Relaxed structures from a DFT study of the Ti-terminated rock-salt TiN(111) / bcc W(110) junction

They can include metastable forms and reference structures, such as a clean host or a free molecule. Learned potentials proposed many of the starting structures, and made any amorphous part.

The stack (N36Ti45W50), relaxed in r2SCAN under constraints:
131
Lattice="5.2193 0 0 -2.4902 13.4897 0 0 0 35" pbc="T T F"
Ti 2.629 1.488 6.5
Ti 0.033 2.986 6.5
Ti 2.656 4.485 6.5
Ti 0.06 5.984 6.5
Ti 2.682 7.483 6.5
Ti 0.086 8.982 6.5
Ti 2.709 10.481 6.5
Ti 0.113 11.98 6.5
Ti -2.484 13.478 6.5
N 4.368 1.489 7.718
N 1.772 2.988 7.718
N -0.824 4.487 7.718
N 1.799 5.985 7.718
N -0.798 7.484 7.718
N 1.825 8.983 7.718
N -0.771 10.482 7.718
N 1.852 11.981 7.718
N -0.745 13.48 7.718
Ti 0.888 1.49 8.937
Ti 3.511 2.989 8.937
Ti 0.915 4.488 8.937
Ti 3.538 5.987 8.937
Ti 0.941 7.486 8.937
Ti -1.655 8.984 8.937
Ti 0.968 10.483 8.937
Ti -1.629 11.982 8.937
Ti 0.994 13.481 8.937
N 2.627 1.491 10.155
N 0.031 2.99 10.155
N 2.654 4.489 10.155
N 0.057 5.988 10.155
N 2.68 7.487 10.155
N 0.084 8.986 10.155
N 2.707 10.484 10.155
N 0.11 11.983 10.155
N -2.486 13.482 10.155
Ti 1.741 0.002 11.39
Ti 4.372 1.498 11.391
Ti 1.782 2.994 11.391
Ti -0.814 4.492 11.39
Ti 1.805 5.991 11.388
Ti -0.795 7.492 11.385
Ti 1.822 8.992 11.383
Ti -0.779 10.492 11.383
Ti 1.842 11.993 11.385
N 0.895 1.494 12.598
N 3.526 2.996 12.597
N 0.93 4.499 12.593
N 3.546 6 12.591
N 0.937 7.499 12.59
N 3.547 8.996 12.589
N 0.944 10.491 12.588
N -1.648 11.984 12.589
N 0.988 13.482 12.594
Ti 2.647 1.494 13.825
Ti 0.063 2.997 13.817
Ti 2.679 4.494 13.816
Ti 0.066 5.99 13.818
Ti 2.667 7.485 13.824
Ti 0.051 8.983 13.833
Ti 2.664 10.483 13.842
Ti 0.076 11.983 13.843
Ti 2.725 13.483 13.836
N -0.765 4.512 15.049
N 1.828 6.008 15.04
N -0.807 7.502 15.033
N 1.78 8.994 15.031
N -0.84 10.487 15.036
N 1.786 11.98 15.045
N 4.394 1.498 15.061
N 1.835 3.009 15.058
N -0.776 13.478 15.052
Ti 3.432 0.026 16.195
Ti 0.928 1.551 16.192
Ti 3.616 3.062 16.209
Ti 1.027 4.556 16.222
Ti 3.608 6.04 16.221
Ti 0.945 7.518 16.219
Ti 3.498 8.993 16.22
Ti 0.854 10.479 16.219
Ti -1.743 11.988 16.209
W -0.042 5.587 18.541
W 2.369 6.933 18.533
W -0.435 8.281 18.534
W 1.963 9.627 18.55
W 0.994 0.172 18.57
W 3.306 1.531 18.557
W 0.422 2.892 18.559
W 2.786 4.243 18.555
W -0.893 10.969 18.576
W 1.426 12.31 18.59
W 4.792 0.86 20.823
W 1.925 2.207 20.812
W 4.283 3.558 20.801
W 1.427 4.911 20.794
W 3.796 6.26 20.789
W 0.947 7.605 20.787
W 3.315 8.948 20.792
W 0.459 10.293 20.802
W 2.817 11.646 20.811
W -0.049 13 20.822
W 1.005 0.183 23.048
W 3.364 1.536 23.047
W 0.504 2.887 23.044
W 2.864 4.235 23.041
W 0.006 5.581 23.038
W 2.37 6.928 23.038
W -0.484 8.275 23.04
W 1.879 9.623 23.042
W -0.98 10.97 23.046
W 1.376 12.32 23.048
W 4.796 0.857 25.294
W 1.937 2.206 25.294
W 4.298 3.555 25.294
W 1.439 4.904 25.294
W 3.8 6.253 25.294
W 0.941 7.602 25.294
W 3.301 8.951 25.294
W 0.443 10.3 25.294
W 2.803 11.649 25.294
W -0.055 12.998 25.294
W 1.006 0.183 27.543
W 3.366 1.532 27.543
W 0.508 2.88 27.543
W 2.868 4.229 27.543
W 0.01 5.578 27.543
W 2.37 6.927 27.543
W -0.488 8.276 27.543
W 1.872 9.625 27.543
W -0.986 10.974 27.543
W 1.374 12.323 27.543

The stack (N36Ti45W50, net moment 8.5 μB), relaxed in r2SCAN under constraints:
131
Lattice="5.2193 0 0 -2.4902 13.4897 0 0 0 35" pbc="T T F"
Ti 2.629 1.488 6.5
Ti 0.033 2.986 6.5
Ti 2.656 4.485 6.5
Ti 0.06 5.984 6.5
Ti 2.682 7.483 6.5
Ti 0.086 8.982 6.5
Ti 2.709 10.481 6.5
Ti 0.113 11.98 6.5
Ti -2.484 13.478 6.5
N 4.368 1.489 7.718
N 1.772 2.988 7.718
N -0.824 4.487 7.718
N 1.799 5.985 7.718
N -0.798 7.484 7.718
N 1.825 8.983 7.718
N -0.771 10.482 7.718
N 1.852 11.981 7.718
N -0.745 13.48 7.718
Ti 0.888 1.49 8.937
Ti 3.511 2.989 8.937
Ti 0.915 4.488 8.937
Ti 3.538 5.987 8.937
Ti 0.941 7.486 8.937
Ti -1.655 8.984 8.937
Ti 0.968 10.483 8.937
Ti -1.629 11.982 8.937
Ti 0.994 13.481 8.937
N 2.627 1.491 10.155
N 0.031 2.99 10.155
N 2.654 4.489 10.155
N 0.057 5.988 10.155
N 2.68 7.487 10.155
N 0.084 8.986 10.155
N 2.707 10.484 10.155
N 0.11 11.983 10.155
N -2.486 13.482 10.155
Ti 1.742 0.001 11.389
Ti 4.372 1.497 11.39
Ti 1.782 2.994 11.39
Ti -0.814 4.492 11.39
Ti 1.805 5.991 11.387
Ti -0.796 7.493 11.384
Ti 1.821 8.993 11.383
Ti -0.78 10.492 11.382
Ti 1.842 11.992 11.385
N 0.895 1.494 12.602
N 3.526 2.996 12.601
N 0.93 4.499 12.597
N 3.546 6 12.595
N 0.937 7.499 12.593
N 3.547 8.996 12.592
N 0.944 10.49 12.592
N -1.649 11.984 12.593
N 0.987 13.482 12.598
Ti 2.646 1.494 13.828
Ti 0.062 2.996 13.819
Ti 2.678 4.494 13.818
Ti 0.065 5.99 13.82
Ti 2.667 7.485 13.826
Ti 0.05 8.983 13.835
Ti 2.664 10.483 13.843
Ti 0.076 11.983 13.845
Ti 2.724 13.482 13.838
N -0.765 4.511 15.048
N 1.828 6.008 15.039
N -0.808 7.502 15.032
N 1.779 8.994 15.031
N -0.84 10.487 15.036
N 1.786 11.98 15.045
N 4.394 1.498 15.061
N 1.834 3.009 15.058
N -0.776 13.478 15.052
Ti 3.432 0.026 16.197
Ti 0.928 1.55 16.194
Ti 3.616 3.061 16.21
Ti 1.026 4.556 16.223
Ti 3.607 6.04 16.222
Ti 0.944 7.518 16.22
Ti 3.498 8.992 16.221
Ti 0.853 10.479 16.221
Ti -1.743 11.988 16.211
W -0.043 5.586 18.541
W 2.368 6.932 18.533
W -0.436 8.28 18.534
W 1.962 9.626 18.55
W 0.993 0.171 18.571
W 3.305 1.53 18.557
W 0.421 2.892 18.56
W 2.785 4.242 18.555
W -0.894 10.968 18.577
W 1.425 12.31 18.591
W 4.791 0.859 20.824
W 1.925 2.207 20.812
W 4.282 3.558 20.8
W 1.427 4.91 20.794
W 3.795 6.259 20.789
W 0.946 7.604 20.787
W 3.314 8.947 20.792
W 0.458 10.292 20.802
W 2.817 11.646 20.811
W -0.049 12.999 20.822
W 1.004 0.182 23.048
W 3.364 1.536 23.047
W 0.504 2.887 23.045
W 2.863 4.234 23.041
W 0.006 5.581 23.038
W 2.37 6.927 23.038
W -0.484 8.275 23.04
W 1.879 9.622 23.042
W -0.981 10.97 23.046
W 1.376 12.319 23.048
W 4.796 0.857 25.294
W 1.937 2.206 25.294
W 4.298 3.555 25.294
W 1.439 4.904 25.294
W 3.8 6.253 25.294
W 0.941 7.602 25.294
W 3.301 8.951 25.294
W 0.443 10.3 25.294
W 2.803 11.649 25.294
W -0.055 12.998 25.294
W 1.006 0.183 27.543
W 3.366 1.532 27.543
W 0.508 2.88 27.543
W 2.868 4.229 27.543
W 0.01 5.578 27.543
W 2.37 6.927 27.543
W -0.488 8.276 27.543
W 1.872 9.625 27.543
W -0.986 10.974 27.543
W 1.374 12.323 27.543

One of the parted halves (N36Ti45), relaxed in r2SCAN with the first 36 atoms held:
81
Lattice="5.2193 0 0 -2.4902 13.4897 0 0 0 35" pbc="T T F"
Ti 2.629 1.488 6.5
Ti 0.033 2.986 6.5
Ti 2.656 4.485 6.5
Ti 0.06 5.984 6.5
Ti 2.682 7.483 6.5
Ti 0.086 8.982 6.5
Ti 2.709 10.481 6.5
Ti 0.113 11.98 6.5
Ti -2.484 13.478 6.5
N 4.368 1.489 7.718
N 1.772 2.988 7.718
N -0.824 4.487 7.718
N 1.799 5.985 7.718
N -0.798 7.484 7.718
N 1.825 8.983 7.718
N -0.771 10.482 7.718
N 1.852 11.981 7.718
N -0.745 13.48 7.718
Ti 0.888 1.49 8.937
Ti 3.511 2.989 8.937
Ti 0.915 4.488 8.937
Ti 3.538 5.987 8.937
Ti 0.941 7.486 8.937
Ti -1.655 8.984 8.937
Ti 0.968 10.483 8.937
Ti -1.629 11.982 8.937
Ti 0.994 13.481 8.937
N 2.627 1.491 10.155
N 0.031 2.99 10.155
N 2.654 4.489 10.155
N 0.057 5.988 10.155
N 2.68 7.487 10.155
N 0.084 8.986 10.155
N 2.707 10.484 10.155
N 0.11 11.983 10.155
N -2.486 13.482 10.155
Ti 4.366 1.493 11.381
Ti 1.77 2.991 11.381
Ti -0.826 4.49 11.381
Ti 1.797 5.989 11.381
Ti -0.8 7.488 11.381
Ti 1.823 8.987 11.381
Ti -0.773 10.486 11.381
Ti 1.85 11.984 11.381
Ti -0.747 13.483 11.381
N 0.885 1.495 12.582
N 3.508 2.994 12.582
N 0.912 4.493 12.582
N 3.535 5.991 12.582
N 0.938 7.49 12.582
N -1.658 8.989 12.582
N 0.965 10.488 12.582
N -1.631 11.987 12.582
N 0.992 13.486 12.582
Ti 2.625 1.496 13.824
Ti 0.028 2.995 13.824
Ti 2.651 4.494 13.824
Ti 0.055 5.992 13.824
Ti 2.678 7.491 13.824
Ti 0.081 8.99 13.824
Ti 2.704 10.489 13.824
Ti 0.108 11.988 13.824
Ti -2.488 13.487 13.824
N 4.363 1.498 15.065
N 1.767 2.996 15.064
N -0.829 4.495 15.065
N 1.794 5.994 15.065
N -0.803 7.493 15.064
N 1.82 8.992 15.065
N -0.776 10.491 15.064
N 1.847 11.989 15.065
N -0.75 13.488 15.064
Ti 3.479 0.002 16.142
Ti 0.882 1.5 16.142
Ti 3.505 2.999 16.142
Ti 0.909 4.498 16.142
Ti 3.532 5.997 16.142
Ti 0.935 7.496 16.142
Ti 3.558 8.995 16.142
Ti 0.962 10.493 16.142
Ti -1.634 11.992 16.142

One of the parted halves (N36Ti45, net moment 17 μB), relaxed in r2SCAN with the first 36 atoms held:
81
Lattice="5.2193 0 0 -2.4902 13.4897 0 0 0 35" pbc="T T F"
Ti 2.629 1.488 6.5
Ti 0.033 2.986 6.5
Ti 2.656 4.485 6.5
Ti 0.06 5.984 6.5
Ti 2.682 7.483 6.5
Ti 0.086 8.982 6.5
Ti 2.709 10.481 6.5
Ti 0.113 11.98 6.5
Ti -2.484 13.478 6.5
N 4.368 1.489 7.718
N 1.772 2.988 7.718
N -0.824 4.487 7.718
N 1.799 5.985 7.718
N -0.798 7.484 7.718
N 1.825 8.983 7.718
N -0.771 10.482 7.718
N 1.852 11.981 7.718
N -0.745 13.48 7.718
Ti 0.888 1.49 8.937
Ti 3.511 2.989 8.937
Ti 0.915 4.488 8.937
Ti 3.538 5.987 8.937
Ti 0.941 7.486 8.937
Ti -1.655 8.984 8.937
Ti 0.968 10.483 8.937
Ti -1.629 11.982 8.937
Ti 0.994 13.481 8.937
N 2.627 1.491 10.155
N 0.031 2.99 10.155
N 2.654 4.489 10.155
N 0.057 5.988 10.155
N 2.68 7.487 10.155
N 0.084 8.986 10.155
N 2.707 10.484 10.155
N 0.11 11.983 10.155
N -2.486 13.482 10.155
Ti 4.366 1.493 11.378
Ti 1.77 2.992 11.378
Ti -0.827 4.49 11.378
Ti 1.796 5.989 11.378
Ti -0.8 7.488 11.378
Ti 1.823 8.987 11.378
Ti -0.773 10.486 11.378
Ti 1.849 11.985 11.378
Ti -0.747 13.483 11.378
N 0.885 1.494 12.597
N 3.509 2.994 12.597
N 0.912 4.492 12.597
N 3.534 5.991 12.597
N 0.939 7.49 12.597
N -1.657 8.988 12.597
N 0.965 10.488 12.597
N -1.631 11.987 12.597
N 0.992 13.485 12.597
Ti 2.625 1.495 13.837
Ti 0.029 2.994 13.837
Ti 2.651 4.493 13.837
Ti 0.055 5.992 13.837
Ti 2.678 7.491 13.837
Ti 0.081 8.989 13.837
Ti 2.705 10.488 13.837
Ti 0.108 11.987 13.837
Ti -2.488 13.486 13.837
N 4.366 1.497 15.062
N 1.766 2.999 15.062
N 4.389 4.493 15.062
N 1.796 5.994 15.062
N -0.804 7.495 15.062
N 1.819 8.989 15.062
N -0.773 10.491 15.062
N 1.845 11.992 15.062
N -0.751 13.486 15.062
Ti 3.476 0.007 16.173
Ti 0.889 1.5 16.173
Ti 3.502 2.993 16.173
Ti 0.906 4.503 16.173
Ti 3.539 5.997 16.173
Ti 0.932 7.49 16.173
Ti 3.555 9 16.173
Ti 0.969 10.493 16.173
Ti -1.638 11.986 16.173

One of the parted halves (W50), relaxed in r2SCAN with the first 20 atoms held:
50
Lattice="5.2193 0 0 -2.4902 13.4897 0 0 0 35" pbc="T T F"
W 4.796 0.857 25.294
W 1.937 2.206 25.294
W 4.298 3.555 25.294
W 1.439 4.904 25.294
W 3.8 6.253 25.294
W 0.941 7.602 25.294
W 3.301 8.951 25.294
W 0.443 10.3 25.294
W 2.803 11.649 25.294
W -0.055 12.998 25.294
W 1.006 0.183 27.543
W 3.366 1.532 27.543
W 0.508 2.88 27.543
W 2.868 4.229 27.543
W 0.01 5.578 27.543
W 2.37 6.927 27.543
W -0.488 8.276 27.543
W 1.872 9.625 27.543
W -0.986 10.974 27.543
W 1.374 12.323 27.543
W 1.005 0.184 18.624
W 3.365 1.532 18.623
W 0.506 2.882 18.624
W 2.867 4.23 18.624
W 0.008 5.579 18.624
W 2.369 6.928 18.624
W -0.489 8.278 18.624
W 1.872 9.626 18.624
W -0.987 10.976 18.624
W 1.374 12.324 18.623
W 4.795 0.858 20.793
W 1.936 2.206 20.793
W 4.297 3.556 20.793
W 1.438 4.905 20.793
W 3.799 6.253 20.793
W 0.94 7.603 20.793
W 3.301 8.951 20.793
W 0.442 10.3 20.793
W 2.803 11.649 20.793
W -0.056 12.998 20.793
W 1.005 0.183 23.045
W 3.366 1.532 23.045
W 0.507 2.881 23.045
W 2.868 4.23 23.045
W 0.009 5.579 23.045
W 2.37 6.928 23.045
W -0.489 8.277 23.045
W 1.872 9.626 23.045
W -0.987 10.975 23.045
W 1.374 12.324 23.045
